Relaxed structures: amorphous La0.6Al0.4O1.09N0.27 on 4H-SiC

The learned potential PET-MAD made the insulator by melting and quenching. DFT then relaxed each cell, the stacks only partly.

A periodic stack with two interfaces, and hydrogen caps where the channel is cut (Al17C120H24La25N14O54Si120), relaxed in r2SCAN:
374
Lattice="9.2284 5.328 0 -9.2284 5.328 0 0 0 46.7119" pbc="T T T"
Si 1.519 2.672 0.007
Si 6.129 5.387 -0.001
Si -1.629 8.07 0.011
Si 4.591 2.671 0.084
Si 3.053 5.351 0.364
C -3.128 1.814 0.615
C -0.01 1.782 0.589
C -1.545 4.445 0.614
C -4.61 4.486 0.613
C 1.499 4.463 0.599
C 7.672 4.509 0.615
C -0.091 7.106 0.616
C 3.04 7.133 0.622
C 1.545 9.749 0.592
C 3.045 1.8 0.663
C 4.608 4.463 0.651
C -3.11 7.139 0.676
Si -3.081 1.787 2.498
Si 0 1.769 2.49
Si -4.608 4.447 2.492
Si -1.54 4.442 2.495
Si 1.522 4.441 2.544
Si 7.693 4.458 2.501
Si -6.158 7.096 2.525
Si -3.082 7.102 2.531
Si -0.026 7.103 2.499
Si 3.073 7.116 2.545
Si 1.538 9.764 2.486
Si 4.621 4.441 2.566
C -1.538 0.888 3.142
C 1.538 0.888 3.142
C -6.152 3.552 3.142
C -3.076 3.552 3.142
C 0 3.552 3.142
C 3.076 3.552 3.142
C 6.152 3.552 3.142
C -4.614 6.216 3.142
C -1.538 6.216 3.142
C 1.538 6.216 3.142
C 4.614 6.216 3.142
C 0 8.88 3.142
Si -1.538 0.888 5.036
Si 1.538 0.888 5.036
Si -6.152 3.552 5.036
Si -3.076 3.552 5.036
Si 0 3.552 5.036
Si 3.076 3.552 5.036
Si 6.152 3.552 5.036
Si -4.614 6.216 5.036
Si -1.538 6.216 5.036
Si 1.538 6.216 5.036
Si 4.614 6.216 5.036
Si 0 8.88 5.036
C -3.076 1.776 5.666
C 0 1.776 5.666
C 3.076 1.776 5.666
C -7.69 4.44 5.666
C -4.614 4.44 5.666
C -1.538 4.44 5.666
C 1.538 4.44 5.666
C 4.614 4.44 5.666
C 7.69 4.44 5.666
C -3.076 7.104 5.666
C 0 7.104 5.666
C 3.076 7.104 5.666
Si -3.076 1.776 7.554
Si 0 1.776 7.554
Si 3.076 1.776 7.554
Si -7.69 4.44 7.554
Si -4.614 4.44 7.554
Si -1.538 4.44 7.554
Si 1.538 4.44 7.554
Si 4.614 4.44 7.554
Si 7.69 4.44 7.554
Si -3.076 7.104 7.554
Si 0 7.104 7.554
Si 3.076 7.104 7.554
C 0 0 8.178
C -4.614 2.664 8.178
C -1.538 2.664 8.178
C 1.538 2.664 8.178
C 4.614 2.664 8.178
C -6.152 5.328 8.178
C -3.076 5.328 8.178
C 0 5.328 8.178
C 3.076 5.328 8.178
C 6.152 5.328 8.178
C -1.538 7.992 8.178
C 1.538 7.992 8.178
Si 0 0 10.071
Si -4.614 2.664 10.071
Si -1.538 2.664 10.071
Si 1.538 2.664 10.071
Si 4.614 2.664 10.071
Si -6.152 5.328 10.071
Si -3.076 5.328 10.071
Si 0 5.328 10.071
Si 3.076 5.328 10.071
Si 6.152 5.328 10.071
Si -1.538 7.992 10.071
Si 1.538 7.992 10.071
C -3.076 1.776 10.702
C 0 1.776 10.702
C 3.076 1.776 10.702
C -7.69 4.44 10.702
C -4.614 4.44 10.702
C -1.538 4.44 10.702
C 1.538 4.44 10.702
C 4.614 4.44 10.702
C 7.69 4.44 10.702
C -3.076 7.104 10.702
C 0 7.104 10.702
C 3.076 7.104 10.702
H -3.076 1.776 11.772
H 0 1.776 11.772
H 3.076 1.776 11.772
H -7.69 4.44 11.772
H -4.614 4.44 11.772
H -1.538 4.44 11.772
H 1.538 4.44 11.772
H 4.614 4.44 11.772
H 7.69 4.44 11.772
H -3.076 7.104 11.772
H 0 7.104 11.772
H 3.076 7.104 11.772
H -3.076 1.776 15.632
H 0 1.776 15.632
H 3.076 1.776 15.632
H -7.69 4.44 15.632
H -4.614 4.44 15.632
H -1.538 4.44 15.632
H 1.538 4.44 15.632
H 4.614 4.44 15.632
H 7.69 4.44 15.632
H -3.076 7.104 15.632
H 0 7.104 15.632
H 3.076 7.104 15.632
C -3.076 1.776 16.702
C 0 1.776 16.702
C 3.076 1.776 16.702
C -7.69 4.44 16.702
C -4.614 4.44 16.702
C -1.538 4.44 16.702
C 1.538 4.44 16.702
C 4.614 4.44 16.702
C 7.69 4.44 16.702
C -3.076 7.104 16.702
C 0 7.104 16.702
C 3.076 7.104 16.702
Si 0 0 17.333
Si -4.614 2.664 17.333
Si -1.538 2.664 17.333
Si 1.538 2.664 17.333
Si 4.614 2.664 17.333
Si -6.152 5.328 17.333
Si -3.076 5.328 17.333
Si 0 5.328 17.333
Si 3.076 5.328 17.333
Si 6.152 5.328 17.333
Si -1.538 7.992 17.333
Si 1.538 7.992 17.333
C 0 0 19.227
C -4.614 2.664 19.227
C -1.538 2.664 19.227
C 1.538 2.664 19.227
C 4.614 2.664 19.227
C -6.152 5.328 19.227
C -3.076 5.328 19.227
C 0 5.328 19.227
C 3.076 5.328 19.227
C 6.152 5.328 19.227
C -1.538 7.992 19.227
C 1.538 7.992 19.227
Si -3.076 1.776 19.85
Si 0 1.776 19.85
Si 3.076 1.776 19.85
Si -7.69 4.44 19.85
Si -4.614 4.44 19.85
Si -1.538 4.44 19.85
Si 1.538 4.44 19.85
Si 4.614 4.44 19.85
Si 7.69 4.44 19.85
Si -3.076 7.104 19.85
Si 0 7.104 19.85
Si 3.076 7.104 19.85
C -3.076 1.776 21.738
C 0 1.776 21.738
C 3.076 1.776 21.738
C -7.69 4.44 21.738
C -4.614 4.44 21.738
C -1.538 4.44 21.738
C 1.538 4.44 21.738
C 4.614 4.44 21.738
C 7.69 4.44 21.738
C -3.076 7.104 21.738
C 0 7.104 21.738
C 3.076 7.104 21.738
Si -1.538 0.888 22.368
Si 1.538 0.888 22.368
Si -6.152 3.552 22.368
Si -3.076 3.552 22.368
Si 0 3.552 22.368
Si 3.076 3.552 22.368
Si 6.152 3.552 22.368
Si -4.614 6.216 22.368
Si -1.538 6.216 22.368
Si 1.538 6.216 22.368
Si 4.614 6.216 22.368
Si 0 8.88 22.368
C -1.538 0.888 24.262
C 1.538 0.888 24.262
C -6.152 3.552 24.262
C -3.076 3.552 24.262
C 0 3.552 24.262
C 3.076 3.552 24.262
C 6.152 3.552 24.262
C -4.614 6.216 24.262
C -1.538 6.216 24.262
C 1.538 6.216 24.262
C 4.614 6.216 24.262
C 0 8.88 24.262
Si -3.071 1.774 24.875
Si 0.005 1.77 24.901
Si -4.623 4.436 24.881
Si -1.529 4.436 24.854
Si 1.537 4.434 24.873
Si 4.62 4.429 24.878
Si 7.693 4.44 24.889
Si -6.153 7.093 24.916
Si -3.063 7.097 24.898
Si 0.014 7.101 24.906
Si 3.081 7.104 24.875
Si 1.531 9.763 24.946
C -1.505 4.424 26.693
C 1.549 4.42 26.737
C 0.025 1.76 26.794
C -4.632 4.413 26.756
C 4.634 4.391 26.757
C -6.137 7.064 26.83
C -3.018 7.061 26.802
C 0.06 7.086 26.812
C 3.119 7.08 26.761
C 6.176 7.087 26.75
C -1.532 9.761 26.761
C 1.528 9.74 26.923
Si -4.571 2.644 27.341
Si -3.051 5.236 27.309
Si 3.092 5.278 27.297
Si -1.519 2.68 27.356
Si 1.564 2.661 27.412
Si 0.01 5.301 27.391
Si 6.149 5.296 27.384
Si -4.568 7.935 27.392
Si -1.468 8.002 27.403
Si -6.133 5.29 27.529
Si 9.18 5.335 27.483
Si 1.613 7.928 27.481
O -3.064 4.94 28.906
O 3.129 5.335 28.936
O -0.043 5.167 29.013
O 6.158 5.386 29.013
O -4.482 7.868 29.014
O -1.301 8.081 29.022
N -1.539 2.723 29.09
O 1.495 2.83 29.056
O -6.103 5.189 29.149
O 8.905 5.432 29.146
O 4.676 7.893 29.056
O 1.903 7.766 29.169
Al 0.018 3.579 29.752
Al 7.406 6.342 29.771
Al 3.395 6.846 29.773
Al -3.171 3.413 30.059
La -2.64 6.699 30.369
La 3.555 3.601 30.597
La 0.303 8.842 30.705
Al -5.62 5.155 30.84
N -2.564 1.87 31.328
N -3.947 4.585 31.327
O 3.901 6.143 31.309
O -0.56 6.798 31.444
O 0.103 3.404 31.485
O -6.181 6.776 31.485
O -3.69 8.363 31.634
O -6.934 4.393 31.897
O -0.012 0.621 32.029
Al -0.926 2.181 32.187
Al -7.49 6.059 32.371
Al 5.34 6.38 32.384
Al -0.287 6.66 33.154
O 0.073 8.431 33.323
O 6.193 5.211 33.505
La -3.434 4.136 33.593
O 4.579 7.343 33.712
La -3.297 8.066 33.794
O -1.235 2.436 33.9
O -1.79 6.057 33.928
O 1.663 1.324 34.025
O 1.086 5.999 34.061
La 8.53 5.069 34.308
La 2.37 8.16 34.371
La 1.86 3.826 34.716
O 4.191 3.706 34.894
N -5.207 4.938 34.98
Al -6.761 5.843 35.407
Al -1.25 2.585 35.643
La 5.064 5.817 35.669
O 1.26 9.864 35.729
N -1.906 8.491 35.893
O -2.862 3.095 36.121
O 0.005 3.677 36.147
La -1.004 6.011 36.35
O -1.212 0.973 36.378
O 3.458 7.431 36.516
O 2.623 1.723 36.676
O 2.546 4.896 36.706
La -4.207 7.854 37.134
La -4.567 4.194 37.185
La -0.549 9.306 37.507
Al 2.41 6.43 37.603
N -2.97 5.911 37.757
N 0.681 7.134 37.788
O 5.579 4.995 37.934
La 1.572 3.267 38.27
La -2.186 1.791 38.556
N 3.9 2.902 39.184
N -0.665 3.457 39.238
Al 4.438 4.654 39.303
N 3.125 6.049 39.349
O -3.7 3.438 39.505
O -1.131 8.582 39.748
La -2.048 5.232 39.88
La 1.002 7.542 40.205
O 1.475 1.952 40.414
N -1.241 0.836 40.479
Al -0.242 2.385 40.726
Al 7.325 4.497 40.745
O 5.493 4.737 40.769
La -5.685 6.659 40.754
La 4.457 7.244 40.947
O 2.752 8.785 41.41
O -2.976 5.955 42.027
O 0.426 6.261 41.963
N -0.57 3.145 42.387
O -1.678 9.262 42.439
O 3.272 2.45 42.794
O 5.867 6.994 42.847
La 1.303 4.336 43.136
La 5.3 3.812 43.169
La -1.084 0.958 43.359
O 3.65 5.502 43.374
La -2.797 3.953 43.497
La -1.198 6.942 43.502
La 2.313 9.141 43.773
Al 4.788 6.568 44.182
Al 3.107 1.877 44.45
N -4.845 2.8 44.938
O -9.091 5.25 45.016
O -0.008 5.283 44.976
N -6.091 5.517 44.965
O -1.627 2.599 45.077
O 1.673 2.741 45.07
O 5.912 5.44 45.056
O -2.875 5.534 45.098
O 1.293 7.742 45.1
O -1.858 8.248 45.135
O 4.476 2.753 45.16
Si -4.66 2.748 46.633
Si -9.201 5.319 46.638
Si -0.057 5.346 46.617
Si -1.57 2.669 46.694
Si -6.139 5.359 46.659
Si -3.061 5.386 46.705
Si 1.436 7.952 46.706

A periodic stack with two interfaces, and hydrogen caps where the channel is cut (Al17C120H24La25N14O54Si120), relaxed in r2SCAN:
374
Lattice="9.2284 5.328 0 -9.2284 5.328 0 0 0 46.6386" pbc="T T T"
Si -4.592 2.676 0.045
Si 1.536 2.667 0.046
Si 6.184 5.306 0.004
Si 1.573 7.973 0
Si -3.079 5.338 0.065
Si 0.046 5.331 0.083
Si -4.619 7.973 0.102
C -3.051 1.779 0.59
C 0.003 1.768 0.583
C 1.575 4.433 0.648
C 4.645 4.427 0.646
C -4.625 4.452 0.642
C -1.524 4.465 0.629
C -6.174 7.089 0.647
C 0.007 7.112 0.615
C 3.107 7.082 0.611
C -1.522 9.746 0.629
C 1.539 9.757 0.599
C -3.083 7.095 0.669
Si -3.069 1.776 2.493
Si -0.002 1.773 2.492
Si -7.69 4.44 2.497
Si -4.622 4.444 2.522
Si -1.537 4.441 2.517
Si 1.549 4.438 2.525
Si 4.619 4.442 2.52
Si -6.161 7.096 2.528
Si -3.074 7.104 2.539
Si -0.001 7.11 2.511
Si 3.082 7.096 2.505
Si -1.533 9.762 2.508
C -1.538 0.888 3.142
C 1.538 0.888 3.142
C -6.152 3.552 3.142
C -3.076 3.552 3.142
C 0 3.552 3.142
C 3.076 3.552 3.142
C 6.152 3.552 3.142
C -4.614 6.216 3.142
C -1.538 6.216 3.142
C 1.538 6.216 3.142
C 4.614 6.216 3.142
C 0 8.88 3.142
Si -1.538 0.888 5.036
Si 1.538 0.888 5.036
Si -6.152 3.552 5.036
Si -3.076 3.552 5.036
Si 0 3.552 5.036
Si 3.076 3.552 5.036
Si 6.152 3.552 5.036
Si -4.614 6.216 5.036
Si -1.538 6.216 5.036
Si 1.538 6.216 5.036
Si 4.614 6.216 5.036
Si 0 8.88 5.036
C -3.076 1.776 5.666
C 0 1.776 5.666
C 3.076 1.776 5.666
C -7.69 4.44 5.666
C -4.614 4.44 5.666
C -1.538 4.44 5.666
C 1.538 4.44 5.666
C 4.614 4.44 5.666
C 7.69 4.44 5.666
C -3.076 7.104 5.666
C 0 7.104 5.666
C 3.076 7.104 5.666
Si -3.076 1.776 7.554
Si 0 1.776 7.554
Si 3.076 1.776 7.554
Si -7.69 4.44 7.554
Si -4.614 4.44 7.554
Si -1.538 4.44 7.554
Si 1.538 4.44 7.554
Si 4.614 4.44 7.554
Si 7.69 4.44 7.554
Si -3.076 7.104 7.554
Si 0 7.104 7.554
Si 3.076 7.104 7.554
C 0 0 8.178
C -4.614 2.664 8.178
C -1.538 2.664 8.178
C 1.538 2.664 8.178
C 4.614 2.664 8.178
C -6.152 5.328 8.178
C -3.076 5.328 8.178
C 0 5.328 8.178
C 3.076 5.328 8.178
C 6.152 5.328 8.178
C -1.538 7.992 8.178
C 1.538 7.992 8.178
Si 0 0 10.071
Si -4.614 2.664 10.071
Si -1.538 2.664 10.071
Si 1.538 2.664 10.071
Si 4.614 2.664 10.071
Si -6.152 5.328 10.071
Si -3.076 5.328 10.071
Si 0 5.328 10.071
Si 3.076 5.328 10.071
Si 6.152 5.328 10.071
Si -1.538 7.992 10.071
Si 1.538 7.992 10.071
C -3.076 1.776 10.702
C 0 1.776 10.702
C 3.076 1.776 10.702
C -7.69 4.44 10.702
C -4.614 4.44 10.702
C -1.538 4.44 10.702
C 1.538 4.44 10.702
C 4.614 4.44 10.702
C 7.69 4.44 10.702
C -3.076 7.104 10.702
C 0 7.104 10.702
C 3.076 7.104 10.702
H -3.076 1.776 11.772
H 0 1.776 11.772
H 3.076 1.776 11.772
H -7.69 4.44 11.772
H -4.614 4.44 11.772
H -1.538 4.44 11.772
H 1.538 4.44 11.772
H 4.614 4.44 11.772
H 7.69 4.44 11.772
H -3.076 7.104 11.772
H 0 7.104 11.772
H 3.076 7.104 11.772
H -3.076 1.776 15.632
H 0 1.776 15.632
H 3.076 1.776 15.632
H -7.69 4.44 15.632
H -4.614 4.44 15.632
H -1.538 4.44 15.632
H 1.538 4.44 15.632
H 4.614 4.44 15.632
H 7.69 4.44 15.632
H -3.076 7.104 15.632
H 0 7.104 15.632
H 3.076 7.104 15.632
C -3.076 1.776 16.702
C 0 1.776 16.702
C 3.076 1.776 16.702
C -7.69 4.44 16.702
C -4.614 4.44 16.702
C -1.538 4.44 16.702
C 1.538 4.44 16.702
C 4.614 4.44 16.702
C 7.69 4.44 16.702
C -3.076 7.104 16.702
C 0 7.104 16.702
C 3.076 7.104 16.702
Si 0 0 17.333
Si -4.614 2.664 17.333
Si -1.538 2.664 17.333
Si 1.538 2.664 17.333
Si 4.614 2.664 17.333
Si -6.152 5.328 17.333
Si -3.076 5.328 17.333
Si 0 5.328 17.333
Si 3.076 5.328 17.333
Si 6.152 5.328 17.333
Si -1.538 7.992 17.333
Si 1.538 7.992 17.333
C 0 0 19.227
C -4.614 2.664 19.227
C -1.538 2.664 19.227
C 1.538 2.664 19.227
C 4.614 2.664 19.227
C -6.152 5.328 19.227
C -3.076 5.328 19.227
C 0 5.328 19.227
C 3.076 5.328 19.227
C 6.152 5.328 19.227
C -1.538 7.992 19.227
C 1.538 7.992 19.227
Si -3.076 1.776 19.85
Si 0 1.776 19.85
Si 3.076 1.776 19.85
Si -7.69 4.44 19.85
Si -4.614 4.44 19.85
Si -1.538 4.44 19.85
Si 1.538 4.44 19.85
Si 4.614 4.44 19.85
Si 7.69 4.44 19.85
Si -3.076 7.104 19.85
Si 0 7.104 19.85
Si 3.076 7.104 19.85
C -3.076 1.776 21.738
C 0 1.776 21.738
C 3.076 1.776 21.738
C -7.69 4.44 21.738
C -4.614 4.44 21.738
C -1.538 4.44 21.738
C 1.538 4.44 21.738
C 4.614 4.44 21.738
C 7.69 4.44 21.738
C -3.076 7.104 21.738
C 0 7.104 21.738
C 3.076 7.104 21.738
Si -1.538 0.888 22.369
Si 1.538 0.888 22.369
Si -6.152 3.552 22.369
Si -3.076 3.552 22.369
Si 0 3.552 22.369
Si 3.076 3.552 22.369
Si 6.152 3.552 22.369
Si -4.614 6.216 22.369
Si -1.538 6.216 22.369
Si 1.538 6.216 22.369
Si 4.614 6.216 22.369
Si 0 8.88 22.369
C -1.538 0.888 24.262
C 1.538 0.888 24.262
C -6.152 3.552 24.262
C -3.076 3.552 24.262
C 0 3.552 24.262
C 3.076 3.552 24.262
C 6.152 3.552 24.262
C -4.614 6.216 24.262
C -1.538 6.216 24.262
C 1.538 6.216 24.262
C 4.614 6.216 24.262
C 0 8.88 24.262
Si 0.012 1.777 24.88
Si 3.072 1.775 24.905
Si -7.687 4.441 24.898
Si -4.623 4.439 24.871
Si -1.536 4.446 24.884
Si 1.538 4.444 24.906
Si 4.611 4.443 24.882
Si 7.689 4.44 24.887
Si -3.078 7.098 24.9
Si -0.002 7.098 24.912
Si 3.069 7.098 24.884
Si 6.145 7.105 24.853
C -3.096 1.792 26.709
C -4.649 4.436 26.729
C 0.024 1.784 26.762
C 3.065 1.782 26.812
C -7.69 4.447 26.797
C -1.541 4.447 26.773
C 4.612 4.448 26.767
C 7.683 4.446 26.785
C 1.537 4.453 26.805
C -3.087 7.083 26.811
C -0.015 7.092 26.83
C 3.048 7.091 26.755
Si -1.536 2.656 27.283
Si 6.133 5.374 27.345
Si 4.571 7.993 27.341
Si 0.017 0.019 27.375
Si 4.607 2.668 27.39
Si -6.149 5.333 27.431
Si -3.12 5.276 27.38
Si 3.081 5.335 27.436
Si -1.553 7.976 27.419
Si 1.531 7.997 27.423
Si 1.538 2.691 27.457
Si -0.012 5.303 27.461
O -1.616 2.541 28.897
O 4.599 2.831 29.029
O -3.274 5.092 28.995
O 9.134 5.325 29.031
O 1.626 7.983 29.043
O 1.521 2.823 29.1
O 0.011 5.176 29.128
O -6.041 5.327 29.079
N 6.147 5.457 29.137
N 4.529 7.953 29.063
O -1.576 8.126 29.071
N 3.155 5.333 29.216
Al 7.676 4.487 29.562
Al -3.111 2.022 29.71
Al 4.72 4.44 29.783
Al -4.902 4.257 30.005
Al 2.928 7.176 30.004
Al 1.528 4.765 30.055
La -0.272 2.056 30.866
La -2.053 5.474 30.893
La -5.929 7.135 30.963
O 1.687 6.3 31.103
O -2.63 2.836 31.173
O 7.886 4.639 31.272
O -4.327 5.407 31.279
N 3.294 8.554 31.295
O 5.051 3.869 31.435
O 1.456 3.675 31.488
La 1.009 8.998 31.477
O -7.886 6.026 31.702
Al -2.554 9.115 32.232
O -1.897 7.447 32.424
La -5.044 3.981 33.246
O -0.872 2.116 33.329
O -2.259 4.904 33.287
La 2.241 5.3 33.251
O -5.698 6.777 33.377
O 6.704 4.604 33.747
O 1.683 9.552 33.746
Al -1.474 6.437 33.903
La 1.258 1.3 34.129
Al 7.305 6.184 34.136
Al -1.888 3.424 34.22
N 0.299 6.165 34.34
N -3.209 2.148 34.596
O 4.134 4.886 34.607
O 3.12 7.378 34.732
O 1.509 3.547 34.83
La -4.507 8.005 34.792
Al 4.577 6.485 35.192
O -2.24 7.351 35.215
O 8.484 5.734 35.446
La 1.019 8.172 35.452
Al 0.369 4.7 35.596
N -1.338 4.103 35.83
O -4.67 6.315 36.45
O 4.973 6.208 36.916
La 7.105 4.666 36.961
O 0.96 5.402 37.144
La -2.348 6.166 37.243
La -2.48 2.642 37.326
O 2.178 8.653 37.397
O -1.382 8.127 37.992
La -5.691 5.048 38.137
La 2.896 6.578 38.217
Al 0.465 4.709 38.734
N 7.628 6.112 38.665
O -1.282 4.356 38.802
O -4.208 3.273 38.976
O 1.417 3.318 39.21
O -3.866 6.288 39.251
O 3.922 5.117 39.629
O 0.956 6.073 39.738
O -6.869 5.977 39.929
La 0.03 1.75 40.146
La 3.704 2.816 40.226
La -0.995 8.406 40.3
La 5.788 6.077 40.358
La -2.889 4.692 40.609
O 6.151 3.785 41.017
Al 0.765 6.255 41.493
O -1.621 2.799 41.586
N -1.113 6.482 41.709
O -0.065 10.544 41.805
N 1.608 7.904 41.917
La -6.814 5.008 41.974
N 3.377 2.2 42.477
O -4.473 4.294 42.598
O 1.243 4.956 42.634
O 5.31 6.024 42.557
La 5.341 3.781 43.369
La 3.366 7.015 43.405
La -1.607 1.181 43.518
La -1.405 4.829 43.527
La -0.025 8.571 43.623
Al 3.099 1.825 44.247
Al -4.597 4.527 44.339
Al 1.654 4.47 44.269
N -6.127 5.405 44.821
N -1.437 2.876 44.859
N 3.186 5.184 44.858
O 1.686 2.761 44.961
O -4.613 2.885 45.034
O 6.24 5.224 45.017
O -3.185 5.318 45.037
O -1.694 7.853 44.99
O 1.633 7.932 44.999
O -0.049 10.569 44.955
O 0.249 5.281 45.071
O -4.73 7.854 45.108
Si -1.513 2.706 46.539
Si -6.182 5.324 46.579
Si 3.145 5.297 46.571
Si -1.572 7.968 46.629
Si -0.004 10.633 46.595
